Relaxed point defects in Ir19Al17Si25 (Cm)

Each is one defect in a periodic cell, named by the atoms that it adds and removes. Nearby atoms may have rearranged, and its site needn't be the most stable one. Unless it was free, the lattice is the bulk crystal's, which may come from another functional.

One Ir vacancy (Al17Ir18Si25), relaxed in r2SCAN:
60
Lattice="12.0616 0 0.0123 -18.0924 -6.0279 -0.0184 6.0179 0 -12.6558" pbc="T T T"
Al -7.576 -4.534 -12.654
Ir -2.02 -4.018 -12.662
Ir 4.011 -2.01 -12.655
Al 10.516 -1.494 -12.635
Si -0.002 -4.076 -11.304
Si 6.029 -1.952 -11.297
Al 8.02 0 -11.27
Si 16.092 0 -11.268
Ir 12.067 0 -11.205
Al -3.024 -2.99 -10.532
Al 3.007 -3.038 -10.526
Si -6.02 -4.017 -9.814
Si 0.011 -2.011 -9.808
Ir 5.97 0 -9.845
Si 14.05 0 -9.782
Si 10.215 0 -9.681
Al 1.507 -4.539 -8.478
Al 7.538 -1.489 -8.472
Al -1.521 -4.519 -8.431
Ir -8.033 -4.014 -8.373
Ir -4.016 -3.999 -8.39
Ir -2.002 -2.014 -8.367
Ir 2.015 -2.029 -8.384
Al 4.51 -1.509 -8.425
Si -6.019 -4.042 -7.01
Si 0.012 -1.986 -7.004
Ir 6.034 0 -7.047
Si 10.073 0 -6.969
Si 14.046 0 -7.009
Si -3.029 -3.012 -6.329
Si 3.002 -3.016 -6.323
Si 4.043 0 -5.651
Si -0.004 -4.055 -5.644
Si 6.027 -1.973 -5.637
Si 7.999 0 -5.637
Ir 12.065 0 -5.594
Ir -2.023 -4.018 -4.288
Ir 2.007 -4.019 -4.276
Ir 4.007 -2.009 -4.282
Ir 8.038 -2.009 -4.27
Al -7.539 -4.52 -4.225
Al -4.53 -4.522 -4.211
Al -1.509 -1.508 -4.219
Al 1.501 -1.506 -4.205
Si -0.016 -4.058 -2.864
Si 6.014 -1.97 -2.857
Si 4.031 0 -2.849
Si 8 0 -2.841
Ir 12.053 0 -2.773
Al -3.003 -3 -2.155
Al 3.027 -3.028 -2.149
Si -6.034 -4.039 -1.391
Si -0.003 -1.989 -1.385
Si 1.966 0 -1.357
Ir 6.01 0 -1.412
Si 10.075 0 -1.363
Al -10.554 -4.536 -0.021
Ir -4.024 -3.971 -0.042
Ir 2.007 -2.057 -0.036
Al 7.539 -1.492 -0.003
